Relaxed point defects in Hf4Li7CuO12 (P2)

Each is one defect in a periodic cell, named by the atoms that it adds and removes. Nearby atoms may have rearranged, and its site needn't be the most stable one. Unless it was free, the lattice is the bulk crystal's, which may come from another functional.

Cu in place of one O atom (Cu5Hf16Li28O47, charge +1), loosely relaxed in r2SCAN:
96
Lattice="4.1335 0 -9.9266 -10.7767 0 -0.0381 -3.3216 9.0123 -4.9823" pbc="T T T"
O -6.522 6.733 -13.596
O -1.197 6.77 -13.584
O -9.315 8.393 -13.601
O -3.869 8.406 -13.597
Li -5.587 5.155 -12.589
Li -0.075 5.217 -12.588
Li -8.288 6.887 -12.441
Hf -5.603 8.174 -12.443
Hf -0.26 8.152 -12.397
Li -2.871 6.827 -12.317
O -4.661 3.813 -11.366
O 0.744 3.863 -11.294
O -10.037 6.784 -11.323
O -7.335 8.359 -11.289
O 3.251 2.261 -11.17
O -7.629 5.149 -11.172
O -4.643 6.79 -11.23
O -1.962 8.383 -11.244
O -2.292 5.13 -11.091
Li -0.947 3.817 -10.32
Li -3.802 8.404 -10.125
Li 1.406 2.175 -10.021
Hf -4.114 5.206 -10.034
Hf -9.331 5.403 -10.019
Cu -6.645 6.684 -9.978
Li -9.373 8.341 -9.955
Hf -6.735 0.843 -9.932
Hf -1.267 0.877 -9.935
Li -3.987 2.13 -9.917
Li -6.891 3.783 -9.84
Cu -1.857 6.449 -9.353
O -0.253 5.09 -8.852
O -2.95 0.667 -8.759
O -5.752 5.117 -8.788
O 2.359 0.658 -8.735
O -5.966 2.243 -8.652
O -0.423 2.304 -8.72
O -3.45 3.649 -8.73
O -8.605 3.865 -8.719
O -8.643 6.799 -8.655
O -11.283 8.419 -8.643
O -5.974 8.409 -8.593
Li -1.857 4.318 -8.137
Li 0.487 0.702 -7.512
Li -7.658 2.26 -7.456
Hf -5.068 3.621 -7.459
Hf 0.544 3.659 -7.469
Li -7.623 5.231 -7.531
Cu -3.199 5.994 -7.466
Li -10.357 6.91 -7.475
Hf -7.721 8.226 -7.453
Li -5.11 0.66 -7.374
Li -2.354 2.141 -7.397
Li -5.176 7.184 -7.372
Hf -2.14 8.375 -7.369
O -1.257 3.843 -6.384
O -3.981 8.414 -6.356
O -9.483 2.248 -6.273
O -6.753 3.855 -6.272
O -6.748 6.814 -6.309
O -9.422 8.426 -6.322
O -6.991 0.664 -6.179
O -4.193 2.24 -6.21
O -4.347 5.13 -6.164
O -9.662 5.158 -6.214
O -11.981 6.955 -6.194
O -1.63 0.683 -6.146
Li -8.588 3.803 -5.083
Hf -11.415 5.322 -5.076
Hf -8.68 0.83 -5.003
Hf -3.33 0.809 -4.971
Li -6.016 2.197 -4.977
Li -0.631 2.214 -5.012
Hf -6.061 5.388 -4.991
Cu -3.079 6.807 -4.995
Li -11.358 8.378 -4.963
Li -3.44 3.799 -4.932
Cu -8.824 6.681 -4.92
Li -6.203 8.356 -4.846
O -2.374 5.141 -3.859
O -5.055 0.693 -3.805
O 0.387 0.676 -3.789
O -7.83 2.262 -3.785
O -2.504 2.26 -3.753
O -7.75 5.153 -3.824
O -10.749 3.829 -3.746
O -5.321 3.874 -3.714
Li -1.574 0.738 -2.568
Li -6.846 0.768 -2.646
Li -4.326 2.313 -2.53
Li -9.741 2.407 -2.519
Hf -7.012 3.681 -2.535
Hf -1.658 3.688 -2.513
O -6.151 2.278 -1.32
O -3.704 0.692 -1.161
O -9.081 0.785 -1.105

Cu in place of one O atom (Cu5Hf16Li28O47, charge -1, atomic moments summing to 1.6 μB), loosely relaxed in r2SCAN:
96
Lattice="4.1335 0 -9.9266 -10.7767 0 -0.0381 -3.3216 9.0123 -4.9823" pbc="T T T"
O -6.533 6.729 -13.585
O -1.238 6.771 -13.604
O -9.292 8.4 -13.632
O -3.883 8.382 -13.594
Li -5.563 5.164 -12.542
Hf -0.202 8.137 -12.487
Li -8.296 6.81 -12.43
Li -2.885 6.853 -12.392
Hf -5.626 8.142 -12.394
Li -0.393 5.191 -12.346
O -4.63 3.721 -11.431
O -4.648 6.644 -11.436
O 0.708 3.835 -11.265
O -2.188 5.052 -11.262
O -10.101 6.764 -11.299
O -7.336 8.384 -11.281
O -1.949 8.389 -11.325
O -7.489 2.341 -11.21
O -7.708 5.175 -11.2
Li -1.048 3.778 -10.168
Hf -3.954 5.162 -10.152
Li -3.692 8.342 -10.162
Li 1.394 2.141 -10.035
Hf -9.322 5.395 -10.001
Li -9.388 8.325 -9.962
Hf -1.33 0.823 -9.924
Hf -6.69 0.89 -9.937
Li -3.968 2.138 -9.929
Li -6.921 3.815 -9.944
Cu -1.663 6.62 -9.571
Cu -5.769 6.785 -9.096
O -5.768 4.889 -8.975
O 2.37 0.666 -8.762
O -0.267 5.084 -8.822
O -2.979 0.66 -8.72
O -0.416 2.236 -8.724
O -3.323 3.743 -8.691
O -8.626 3.845 -8.728
O -11.212 8.433 -8.678
O -5.88 2.209 -8.607
O -8.657 6.778 -8.637
O -6.017 8.559 -8.487
Cu -3.553 6.639 -8.244
Li -1.986 4.849 -7.825
Li 0.509 0.71 -7.548
Li -7.639 2.302 -7.474
Li -2.319 2.28 -7.459
Hf 0.474 3.637 -7.51
Hf -5.03 3.671 -7.501
Li -7.776 5.192 -7.463
Li -10.341 6.872 -7.454
Hf -7.77 8.22 -7.455
Li -5.091 0.681 -7.397
Hf -2.073 8.375 -7.36
Li -5.176 7.501 -6.892
O -1.234 3.819 -6.357
O -3.94 8.651 -6.385
O -9.483 2.235 -6.303
O -6.77 3.857 -6.331
O -9.443 8.401 -6.334
O -6.971 0.643 -6.224
O -4.196 2.239 -6.222
O -9.637 5.127 -6.244
O -6.797 6.823 -6.245
O -1.615 0.631 -6.094
O -11.908 6.967 -6.137
O -4.406 5.003 -6.045
Cu -3.015 6.281 -5.937
Li -8.583 3.759 -5.151
Hf -8.668 0.79 -5.061
Hf -3.362 0.84 -5
Li -6.025 2.161 -5.042
Li -0.615 2.208 -5.021
Hf -11.359 5.306 -5.032
Hf -6.089 5.349 -4.975
Cu -8.828 6.652 -4.885
Li -3.529 3.785 -4.808
Li -11.582 8.349 -4.771
Li -6.308 8.369 -4.744
O -7.775 2.214 -3.893
O -7.786 5.065 -3.867
O -2.318 5.145 -3.884
O -5.088 0.686 -3.813
O 0.438 0.738 -3.798
O -2.532 2.279 -3.753
O -10.739 3.808 -3.728
O -5.322 3.822 -3.722
Li -6.851 0.735 -2.662
Li -1.401 0.826 -2.698
Li -9.811 2.414 -2.552
Hf -7.029 3.582 -2.599
Li -4.309 2.289 -2.474
Hf -1.705 3.726 -2.524
O -6.198 2.222 -1.309
O -3.751 0.672 -1.129
O -9.024 0.794 -1.067

Cu in place of one O atom (Cu5Hf16Li28O47, charge -3), loosely relaxed in r2SCAN:
96
Lattice="4.1335 0 -9.9266 -10.7767 0 -0.0381 -3.3216 9.0123 -4.9823" pbc="T T T"
O -6.612 6.753 -13.594
O -1.226 6.761 -13.582
O -9.272 8.378 -13.592
O -3.869 8.39 -13.527
Li -2.894 6.86 -12.503
Hf -0.184 8.139 -12.467
Li -8.308 6.775 -12.412
Li -0.375 5.171 -12.322
Hf -5.602 8.023 -12.291
O -4.582 6.375 -11.849
O -4.663 3.657 -11.445
O -10.124 6.753 -11.253
O -1.929 8.435 -11.333
O 0.695 3.821 -11.194
O -2.181 5.038 -11.246
O -7.328 8.309 -11.17
O -7.478 2.344 -11.145
O -7.729 5.17 -11.116
Hf -4.177 5.218 -10.203
Li -3.662 8.595 -10.159
Li -1.124 3.791 -10.097
Li 1.394 2.126 -9.957
Li -3.973 2.184 -9.968
Cu -1.889 6.71 -9.96
Hf -6.633 0.868 -9.902
Li -6.947 3.792 -9.886
Hf -9.356 5.387 -9.941
Li -9.375 8.332 -9.898
Hf -1.359 0.823 -9.803
Cu -5.769 7.104 -9.485
O -5.814 4.828 -8.867
O -3.317 3.705 -8.762
O 2.394 0.671 -8.729
O -8.63 3.835 -8.68
O -0.255 5.087 -8.749
O -2.996 0.59 -8.624
O -5.828 2.162 -8.554
O -0.432 2.24 -8.635
O -8.635 6.777 -8.596
Cu -3.665 6.842 -8.565
O -11.18 8.473 -8.597
O -6.081 8.694 -8.287
Li -2.022 4.945 -8.002
Li -7.437 5.171 -7.684
Li 0.56 0.736 -7.544
Li -7.589 2.321 -7.451
Hf -4.921 3.657 -7.5
Li -10.402 6.846 -7.481
Li -4.989 0.664 -7.394
Hf 0.472 3.666 -7.427
Hf -7.805 8.226 -7.373
Hf -2.136 8.299 -7.373
Li -2.258 2.236 -7.34
Li -5.189 7.562 -7.027
Cu -3.291 6.22 -6.439
O -9.455 2.243 -6.261
O -6.734 3.845 -6.336
O -1.283 3.822 -6.332
O -3.975 8.687 -6.34
O -6.952 0.618 -6.181
O -4.199 2.144 -6.191
O -6.742 6.808 -6.245
O -11.964 6.925 -6.177
O -9.475 8.387 -6.227
O -1.627 0.686 -6.089
O -9.714 5.12 -6.141
O -4.341 4.79 -5.881
Li -8.474 3.747 -5.227
Hf -8.62 0.786 -4.994
Li -5.983 2.155 -5.001
Hf -11.507 5.338 -5.014
Hf -6.043 5.32 -4.982
Cu -8.892 6.673 -5.018
Hf -3.346 0.818 -4.929
Li -0.597 2.272 -4.943
Li -11.531 8.313 -4.78
Li -6.264 8.369 -4.756
Li -3.525 3.744 -4.646
O -7.749 2.219 -3.874
O -7.742 4.987 -3.939
O -5.112 0.678 -3.756
O 0.436 0.796 -3.773
O -2.359 5.152 -3.76
O -2.531 2.305 -3.705
O -10.799 3.803 -3.713
O -5.304 3.78 -3.647
Li -9.54 5.035 -2.9
Li -1.398 0.876 -2.623
Li -6.925 0.735 -2.538
Li -9.813 2.373 -2.537
Hf -7.014 3.595 -2.543
Li -4.338 2.265 -2.389
Hf -1.693 3.73 -2.446
O -6.226 2.198 -1.247
O -9.012 0.758 -1.067
O -3.798 0.679 -1.023

Cu in place of one O atom (Cu5Hf16Li28O47, charge -2, atomic moments summing to 0.8 μB), loosely relaxed in r2SCAN:
96
Lattice="4.1335 0 -9.9266 -10.7767 0 -0.0381 -3.3216 9.0123 -4.9823" pbc="T T T"
O -6.527 6.73 -13.593
O -1.226 6.77 -13.607
O -9.281 8.397 -13.635
O -3.871 8.392 -13.592
Li -5.554 5.158 -12.558
Hf -0.194 8.146 -12.491
Li -8.289 6.822 -12.434
Li -2.868 6.857 -12.394
Hf -5.619 8.142 -12.398
Li -0.413 5.189 -12.337
O -4.63 6.648 -11.458
O -4.64 3.719 -11.423
O -1.942 8.406 -11.352
O 0.71 3.839 -11.267
O -2.175 5.049 -11.292
O -10.109 6.767 -11.292
O -7.332 8.372 -11.287
O -7.473 2.367 -11.199
O -7.709 5.187 -11.21
Li -1.052 3.795 -10.172
Li -3.695 8.305 -10.154
Hf -3.958 5.18 -10.145
Li 1.419 2.145 -10.025
Li -6.924 3.827 -9.965
Hf -9.317 5.398 -10
Hf -1.315 0.834 -9.909
Hf -6.656 0.9 -9.932
Li -3.959 2.156 -9.941
Li -9.432 8.337 -9.918
Cu -1.654 6.63 -9.59
Cu -5.671 6.812 -9.091
O -5.799 4.857 -8.967
O 2.388 0.682 -8.757
O -0.241 5.066 -8.825
O -2.973 0.662 -8.719
O -0.401 2.236 -8.715
O -3.321 3.739 -8.687
O -8.611 3.841 -8.736
O -11.205 8.467 -8.654
O -5.852 2.187 -8.577
O -8.673 6.785 -8.632
O -6.058 8.586 -8.467
Cu -3.519 6.584 -8.248
Li -1.96 4.847 -7.854
Li 0.534 0.713 -7.554
Li -7.624 2.295 -7.467
Hf 0.495 3.639 -7.504
Hf -5.028 3.686 -7.504
Li -7.724 5.19 -7.501
Li -10.385 6.896 -7.484
Hf -7.782 8.223 -7.456
Li -5.073 0.689 -7.397
Li -2.332 2.289 -7.436
Hf -2.17 8.333 -7.388
Li -5.14 7.517 -6.933
O -1.226 3.816 -6.365
O -3.99 8.714 -6.361
O -9.476 2.233 -6.302
O -6.781 3.862 -6.333
O -6.78 6.827 -6.25
O -9.448 8.399 -6.3
O -6.97 0.638 -6.212
O -4.2 2.216 -6.224
O -9.636 5.125 -6.239
O -1.624 0.63 -6.09
O -11.919 6.961 -6.147
O -4.402 4.918 -5.978
Cu -3.047 6.254 -5.97
Li -8.587 3.744 -5.141
Hf -8.67 0.775 -5.044
Hf -3.377 0.826 -4.999
Li -6.029 2.155 -5.023
Li -0.612 2.189 -5.028
Hf -11.372 5.317 -5.045
Hf -6.088 5.346 -4.978
Cu -8.811 6.648 -4.935
Li -3.552 3.753 -4.77
Li -11.531 8.357 -4.835
Li -6.27 8.378 -4.773
O -7.811 2.234 -3.897
O -7.79 5.068 -3.867
O -2.319 5.147 -3.88
O -5.106 0.688 -3.81
O 0.411 0.74 -3.815
O -2.538 2.282 -3.751
O -10.742 3.812 -3.732
O -5.335 3.798 -3.708
Li -1.439 0.84 -2.692
Li -6.969 0.721 -2.551
Hf -7.045 3.586 -2.586
Li -4.328 2.287 -2.477
Li -9.805 2.397 -2.548
Hf -1.7 3.728 -2.527
O -6.22 2.22 -1.29
O -3.756 0.686 -1.129
O -9.016 0.786 -1.103

Cu in place of one O atom (Cu5Hf16Li28O47, charge -4, atomic moments summing to 0.8 μB), loosely relaxed in r2SCAN:
96
Lattice="4.1335 0 -9.9266 -10.7767 0 -0.0381 -3.3216 9.0123 -4.9823" pbc="T T T"
O -6.617 6.744 -13.569
O -1.225 6.769 -13.582
O -9.269 8.394 -13.582
O -3.868 8.385 -13.522
Li -2.863 6.906 -12.49
Hf -0.19 8.163 -12.466
Li -8.316 6.803 -12.397
Li -0.385 5.173 -12.323
Hf -5.598 8.002 -12.248
O -4.532 6.353 -11.891
O -4.654 3.632 -11.451
O -1.933 8.464 -11.351
O -2.173 5.024 -11.255
O 0.687 3.814 -11.188
O -10.138 6.759 -11.248
O -7.375 8.345 -11.206
O -7.48 2.345 -11.135
O -7.755 5.167 -11.117
Hf -4.181 5.245 -10.221
Li -1.137 3.772 -10.106
Li -3.681 8.631 -10.079
Li -3.971 2.195 -9.997
Cu -1.855 6.715 -9.971
Hf -6.613 0.882 -9.894
Li 1.394 2.122 -9.947
Li -6.962 3.797 -9.879
Hf -9.374 5.386 -9.94
Li -9.359 8.34 -9.92
Hf -1.367 0.811 -9.788
Cu -5.774 7.101 -9.508
O -5.82 4.837 -8.888
O -3.303 3.606 -8.792
O -0.265 5.074 -8.751
O 2.395 0.694 -8.711
O -8.638 3.846 -8.675
O -2.995 0.57 -8.61
O -0.425 2.234 -8.635
O -8.652 6.772 -8.599
Cu -3.628 6.83 -8.595
O -11.201 8.469 -8.588
O -5.836 2.189 -8.526
O -6.077 8.675 -8.294
Li -2.057 4.902 -8.068
Li -7.421 5.17 -7.693
Li 0.569 0.746 -7.549
Hf -4.884 3.697 -7.515
Li -10.432 6.866 -7.472
Li -4.972 0.686 -7.399
Li -7.572 2.33 -7.443
Hf 0.461 3.667 -7.414
Hf -7.797 8.21 -7.371
Hf -2.177 8.296 -7.394
Li -2.282 2.225 -7.343
Li -5.151 7.543 -7.067
Cu -3.255 6.179 -6.464
O -9.438 2.26 -6.264
O -1.285 3.815 -6.319
O -6.725 3.857 -6.342
O -6.725 6.797 -6.261
O -4.014 8.658 -6.269
O -6.945 0.624 -6.177
O -4.189 2.166 -6.178
O -12.014 6.929 -6.159
O -9.485 8.375 -6.221
O -1.628 0.699 -6.091
O -9.732 5.135 -6.132
O -4.337 4.792 -5.861
Li -8.458 3.743 -5.248
Hf -8.625 0.785 -4.987
Li -5.977 2.157 -5.019
Hf -11.527 5.345 -5.003
Hf -6.046 5.32 -4.984
Cu -8.896 6.68 -4.975
Hf -3.351 0.804 -4.936
Li -0.591 2.273 -4.923
Li -11.545 8.318 -4.774
Li -6.207 8.382 -4.79
Li -3.533 3.721 -4.644
O -7.748 4.962 -3.955
O -7.706 2.211 -3.896
O -5.11 0.666 -3.753
O 0.461 0.89 -3.753
O -2.537 2.29 -3.694
O -10.809 3.812 -3.704
O -5.285 3.784 -3.656
O -2.368 5.142 -3.748
Li -9.524 5.017 -2.916
Li -1.405 0.853 -2.601
Hf -7 3.579 -2.552
Li -6.942 0.724 -2.531
Li -9.821 2.369 -2.528
Li -4.345 2.255 -2.386
Hf -1.704 3.72 -2.445
O -6.217 2.181 -1.255
O -9.028 0.791 -1.071
O -3.801 0.671 -1.028

Cu in place of one Hf atom (Cu5Hf15Li28O48, charge -3), loosely relaxed in r2SCAN:
96
Lattice="4.1335 0 -9.9266 -10.7767 0 -0.0381 -3.3216 9.0123 -4.9823" pbc="T T T"
O -6.617 6.823 -13.637
O -1.174 6.805 -13.64
O -9.306 8.396 -13.596
O -3.877 8.412 -13.624
Li -3 6.845 -12.464
Hf -5.661 8.257 -12.475
Li -5.496 5.197 -12.435
Li -0.288 5.161 -12.385
Li -8.263 6.906 -12.372
Hf -0.255 8.151 -12.396
O -4.692 3.645 -11.536
O -4.692 6.889 -11.456
O -1.929 5.138 -11.386
O -10.02 6.795 -11.302
O -1.948 8.422 -11.281
O -7.376 8.474 -11.342
O 0.741 3.835 -11.235
O 3.233 2.253 -11.142
O -7.668 5.138 -11.143
Li -1.11 3.863 -10.072
Hf -1.212 0.837 -9.978
Li -3.936 1.972 -9.98
Cu -3.951 4.389 -9.958
Hf -9.344 5.393 -9.979
Cu -5.503 6.179 -9.96
Cu -2.408 6.192 -9.963
Li -9.31 8.335 -9.999
Hf -6.686 0.848 -9.928
Li 1.436 2.236 -9.939
Li -3.967 8.354 -9.933
Li -6.825 3.866 -9.808
O -2.936 0.702 -8.882
O -0.236 5.136 -8.763
O 2.379 0.669 -8.735
O -0.358 2.252 -8.73
O -8.642 3.837 -8.68
O -8.655 6.795 -8.66
O -5.895 2.253 -8.643
O -5.939 8.429 -8.637
O -11.305 8.471 -8.604
O -5.975 5.139 -8.524
O -3.215 6.898 -8.464
O -3.194 3.658 -8.382
Li 0.532 0.705 -7.555
Li -10.414 6.918 -7.588
Hf -4.98 3.723 -7.493
Hf 0.417 3.693 -7.466
Li -7.619 5.16 -7.525
Li -2.368 5.206 -7.493
Li -4.896 6.843 -7.451
Hf -7.636 8.148 -7.534
Li -7.669 2.35 -7.447
Li -2.248 2.349 -7.418
Hf -2.243 8.256 -7.434
Li -5.2 0.75 -7.313
O -9.357 8.393 -6.364
O -9.488 2.268 -6.271
O -1.261 3.839 -6.275
O -12.058 6.822 -6.315
O -6.721 6.808 -6.28
O -4.027 8.418 -6.282
O -6.976 0.656 -6.19
O -1.658 0.754 -6.159
O -6.745 3.835 -6.234
O -9.668 5.135 -6.163
O -4.271 2.276 -6.122
O -4.299 5.175 -6.149
Li -8.544 3.792 -5.108
Cu -8.701 6.687 -5.118
Hf -8.675 0.831 -4.998
Hf -3.353 0.84 -4.988
Li -0.624 2.223 -4.972
Li -6.017 2.272 -4.998
Hf -6.014 5.336 -4.998
Hf -11.4 5.354 -5.015
Li -11.418 8.333 -4.998
Li -5.994 8.332 -5.011
Li -3.487 3.8 -4.876
Cu -3.322 6.683 -4.873
O -7.753 2.27 -3.872
O -5.053 0.658 -3.802
O 0.405 0.757 -3.787
O -5.285 3.838 -3.755
O -2.354 5.138 -3.823
O -7.73 5.17 -3.841
O -2.543 2.275 -3.712
O -10.767 3.843 -3.708
Li -6.822 0.744 -2.684
Li -9.786 2.348 -2.571
Li -4.353 2.355 -2.524
Hf -7.044 3.713 -2.495
Hf -1.668 3.7 -2.477
Li -1.796 0.713 -2.385
O -6.144 2.243 -1.335
O -3.634 0.668 -1.217
O -9.099 0.704 -1.103

Hf in place of one O atom (Cu4Hf17Li28O47, charge +2), loosely relaxed in r2SCAN:
96
Lattice="4.1335 0 -9.9266 -10.7767 0 -0.0381 -3.3216 9.0123 -4.9823" pbc="T T T"
O -6.586 6.752 -13.557
O -9.272 8.378 -13.587
O -1.131 6.635 -13.504
O -3.903 8.283 -13.523
Li -5.566 5.153 -12.451
Li -8.368 6.85 -12.493
Li -2.961 6.95 -12.368
Hf -5.63 8.177 -12.408
Hf -0.206 8.176 -12.404
Li -0.634 5.45 -11.941
O -1.954 8.347 -11.272
O -4.696 3.845 -11.157
O -10.072 6.751 -11.243
O -4.703 6.776 -11.206
O -7.382 8.359 -11.243
O 3.223 2.24 -11.096
O 0.54 3.855 -11.128
O -7.662 5.092 -11.074
O -2.261 5.163 -11.023
Cu -6.656 6.657 -10.102
Li -9.326 8.363 -9.975
Hf -6.651 0.841 -9.898
Hf -1.266 0.753 -9.903
Li -4.026 2.066 -9.924
Hf -1.198 3.616 -9.948
Li -6.617 3.787 -9.908
Hf -9.296 5.397 -9.891
Hf -4.041 5.372 -9.896
Li 1.499 2.061 -9.846
Cu -1.427 6.929 -9.777
Li -4.074 8.362 -9.83
O -2.988 0.648 -8.724
O 2.415 0.641 -8.721
O -5.804 2.257 -8.651
O -5.615 5.115 -8.653
O -0.312 5.187 -8.732
O -0.369 2.117 -8.561
O -8.693 3.832 -8.622
O -8.636 6.76 -8.586
O -3.269 6.761 -8.565
O -11.343 8.382 -8.569
O -5.961 8.359 -8.61
Li -4.923 0.688 -7.484
Li -2.118 5.266 -7.504
Li -5.079 6.897 -7.528
Li 0.395 0.643 -7.415
Li -2.292 2.131 -7.363
Li -7.73 2.288 -7.397
Hf 0.405 3.637 -7.402
Li -7.827 5.165 -7.37
Li -10.372 6.922 -7.429
Hf -7.7 8.185 -7.427
Hf -2.322 8.229 -7.423
Hf -5.067 3.64 -7.319
O -4.068 2.22 -6.261
O -12.154 6.759 -6.27
O -6.695 6.768 -6.302
O -9.406 8.282 -6.305
O -4.083 8.421 -6.268
O -9.549 2.233 -6.173
O -6.77 3.817 -6.24
O -1.311 3.834 -6.242
O -7.025 0.656 -6.127
O -1.638 0.654 -6.092
O -9.671 5.114 -6.122
O -4.349 4.986 -5.865
Cu -3.392 6.715 -5.442
Li -2.949 3.597 -5.336
Hf -8.728 0.799 -4.975
Hf -11.377 5.345 -4.974
Li -5.939 8.338 -5.048
Hf -3.352 0.79 -4.939
Li -0.589 2.112 -4.933
Li -8.825 3.719 -4.901
Hf -6.253 5.355 -4.928
Cu -8.845 6.68 -4.891
Li -11.502 8.323 -4.905
Li -6.121 2.15 -4.844
Li -4.006 4.923 -3.939
O -5.05 0.671 -3.776
O 0.33 0.663 -3.761
O -7.953 2.239 -3.729
O -2.565 2.273 -3.695
O -7.877 5.123 -3.74
O -2.275 5.131 -3.743
O -10.754 3.787 -3.63
O -5.468 3.831 -3.573
Li -4.402 2.273 -2.624
Li -9.782 2.282 -2.516
Hf -1.656 3.645 -2.459
Li -7.093 0.656 -2.434
Li -1.764 0.701 -2.39
Hf -7.148 3.618 -2.433
O -6.352 2.115 -1.284
O -9.104 0.675 -1.153
O -3.688 0.657 -1.155

Hf in place of one O atom (Cu4Hf17Li28O47, charge +4), loosely relaxed in r2SCAN:
96
Lattice="4.1335 0 -9.9266 -10.7767 0 -0.0381 -3.3216 9.0123 -4.9823" pbc="T T T"
O -9.221 8.317 -13.774
O -1.18 6.709 -13.553
O -6.461 6.677 -13.519
O -3.827 8.563 -13.341
Li -5.631 5.031 -12.501
Hf -0.136 8.097 -12.473
Li -8.251 6.734 -12.367
Hf -5.65 8.132 -12.376
Li -0.392 5.165 -12.289
Li -2.801 6.87 -12.272
O -4.636 3.781 -11.319
O -9.997 6.753 -11.311
O -7.346 8.391 -11.263
O -1.834 8.366 -11.34
O 0.718 3.82 -11.236
O -2.207 5.068 -11.16
O -7.625 5.094 -11.143
O -4.595 6.905 -10.976
Li 1.36 2.291 -10.099
Li -3.902 2.135 -9.979
Li -1.155 3.774 -10.024
Hf -3.931 5.128 -10.007
Hf -9.387 5.338 -9.988
Li -9.358 8.27 -9.951
Hf -1.303 0.798 -9.888
Hf -6.593 0.924 -9.947
Li -6.936 3.729 -9.867
Cu -6.832 6.353 -9.777
Cu -1.841 6.532 -9.404
Hf -4.164 8.225 -9.322
O 2.487 0.505 -8.936
O -0.388 2.277 -8.791
O -0.291 5.171 -8.772
O -2.974 0.631 -8.672
O -5.899 2.322 -8.729
O -8.656 3.81 -8.695
O -5.464 5.351 -8.654
O -11.158 8.421 -8.693
O -3.297 3.756 -8.625
O -8.605 6.719 -8.609
O -6.041 8.372 -8.627
Li 0.982 0.995 -8.17
Li -7.628 2.425 -7.472
Li -2.39 2.405 -7.484
Hf 0.392 3.654 -7.486
Li -10.289 6.703 -7.46
Li -5.032 0.677 -7.409
Hf -5.003 3.726 -7.425
Hf -7.73 8.117 -7.392
Hf -1.924 8.205 -7.356
Li -7.871 5.139 -7.34
Li -2.323 5.079 -7.324
Li -5.004 6.645 -7.136
O -3.934 8.245 -7.118
Li -0.009 0.484 -6.661
O 1.238 2.104 -6.401
O -6.892 0.663 -6.291
O -6.719 3.846 -6.302
O -1.28 3.78 -6.273
O -4.183 2.278 -6.224
O -9.645 5.069 -6.199
O -12.035 6.744 -6.246
O -6.706 6.786 -6.225
O -9.391 8.267 -6.208
O -4.284 5.16 -6.086
O -1.602 0.543 -5.822
Hf -8.539 0.789 -5.103
Li -6.076 2.29 -5.038
Li -8.657 3.768 -5.026
Hf -11.356 5.25 -4.988
Hf -3.515 0.887 -4.943
Li -0.681 2.273 -4.913
Hf -6.062 5.326 -4.92
Cu -8.81 6.606 -4.928
Cu -3.262 6.641 -4.852
Li -3.471 3.828 -4.82
Li -6.196 8.219 -4.846
Li -11.483 8.284 -4.8
O 0.478 0.675 -3.968
O -7.841 2.262 -3.867
O -7.775 5.128 -3.8
O -2.293 5.11 -3.809
O -5.093 0.634 -3.727
O -2.587 2.223 -3.675
O -10.737 3.737 -3.706
O -5.338 3.795 -3.696
Li -6.809 0.72 -2.646
Li -9.754 2.319 -2.627
Hf -7.034 3.602 -2.543
Hf -1.706 3.652 -2.492
Li -4.38 2.314 -2.446
Li -1.995 0.737 -2.167
O -6.25 2.181 -1.267
O -9.039 0.729 -1.178
O -0.914 2.188 -1.242
O -3.706 0.623 -1.13

Hf in place of one O atom (Cu4Hf17Li28O47, charge -2), loosely relaxed in r2SCAN:
96
Lattice="4.1335 0 -9.9266 -10.7767 0 -0.0381 -3.3216 9.0123 -4.9823" pbc="T T T"
O -1.21 6.799 -13.596
O -9.285 8.311 -13.623
O -3.998 8.284 -13.584
O -6.615 6.71 -13.535
Li -5.413 5.121 -12.602
Li -2.854 6.888 -12.561
Li -8.329 6.866 -12.423
Hf -0.181 8.177 -12.425
Li -0.411 5.146 -12.214
Hf -5.639 8.026 -12.234
O -4.327 6.513 -11.609
O -2.085 8.61 -11.469
O -4.657 3.716 -11.341
O -10.139 6.76 -11.25
O -7.544 8.483 -11.325
O -7.492 2.258 -11.151
O 0.732 3.811 -11.166
O -2.117 2.192 -11.12
O -2.138 4.975 -11.113
O -7.7 5.161 -11.056
Hf -6.557 0.81 -9.99
Hf -4.126 5.24 -9.964
Cu -6.378 6.661 -9.989
Li -9.259 8.368 -10.014
Li -3.965 2.185 -9.935
Li 1.432 2.208 -9.938
Li -1.357 3.766 -9.865
Hf -9.385 5.383 -9.927
Hf -4.014 8.068 -9.899
Hf -1.382 0.772 -9.836
Li -6.872 3.743 -9.831
Cu -1.835 6.4 -9.487
O 2.499 0.667 -8.796
O -3.038 0.644 -8.693
O -5.808 4.859 -8.723
O -0.304 5.098 -8.733
O -5.782 2.128 -8.633
O -8.655 3.838 -8.645
O -3.285 3.763 -8.596
O -8.599 6.779 -8.622
O -11.266 8.454 -8.571
O -0.335 2.089 -8.53
Li 0.819 0.309 -8.374
O -5.89 8.578 -8.344
Li -4.831 0.675 -7.609
Li -7.473 5.16 -7.599
Li -5.047 6.965 -7.473
Hf -2.342 8.1 -7.545
Li -7.641 2.257 -7.423
Hf -4.965 3.578 -7.412
Hf 0.452 3.7 -7.393
Li -2.355 5.031 -7.368
Li -10.397 6.956 -7.448
Hf -7.698 8.211 -7.394
Li -2.347 2.292 -7.306
Li -0.018 1.091 -6.772
O -6.683 6.73 -6.322
O -12.137 6.761 -6.27
O -9.44 8.358 -6.278
O -7.034 0.641 -6.16
O -9.496 2.321 -6.16
O -6.703 3.782 -6.246
O -1.28 3.812 -6.248
O -4.031 8.366 -6.242
O -1.643 0.804 -6.115
O -4.136 2.23 -6.115
O -4.286 5.059 -6.106
O -9.694 5.159 -6.124
Li -5.698 8.228 -5.289
Cu -3.23 6.573 -5.215
Li -8.52 3.732 -5.11
Hf -11.422 5.321 -4.954
Hf -6 5.301 -4.968
Hf -3.334 0.698 -4.929
Hf -8.671 0.769 -4.938
Li -5.978 2.13 -4.914
Cu -8.722 6.637 -4.939
Li -11.452 8.284 -4.935
Li -3.472 3.709 -4.79
Li -0.701 2.296 -4.749
O -7.712 5.042 -3.869
O 0.32 0.75 -3.779
O -7.841 2.216 -3.768
O -2.368 5.133 -3.759
O -5.034 0.653 -3.738
O -2.518 2.275 -3.657
O -5.298 3.809 -3.656
O -10.77 3.818 -3.646
Li -9.744 2.346 -2.516
Hf -7.036 3.639 -2.468
Li -7.211 0.691 -2.352
Li -1.647 0.822 -2.375
Li -4.34 2.293 -2.445
Hf -1.704 3.706 -2.432
O -9.033 0.681 -1.204
O -3.719 0.626 -1.013
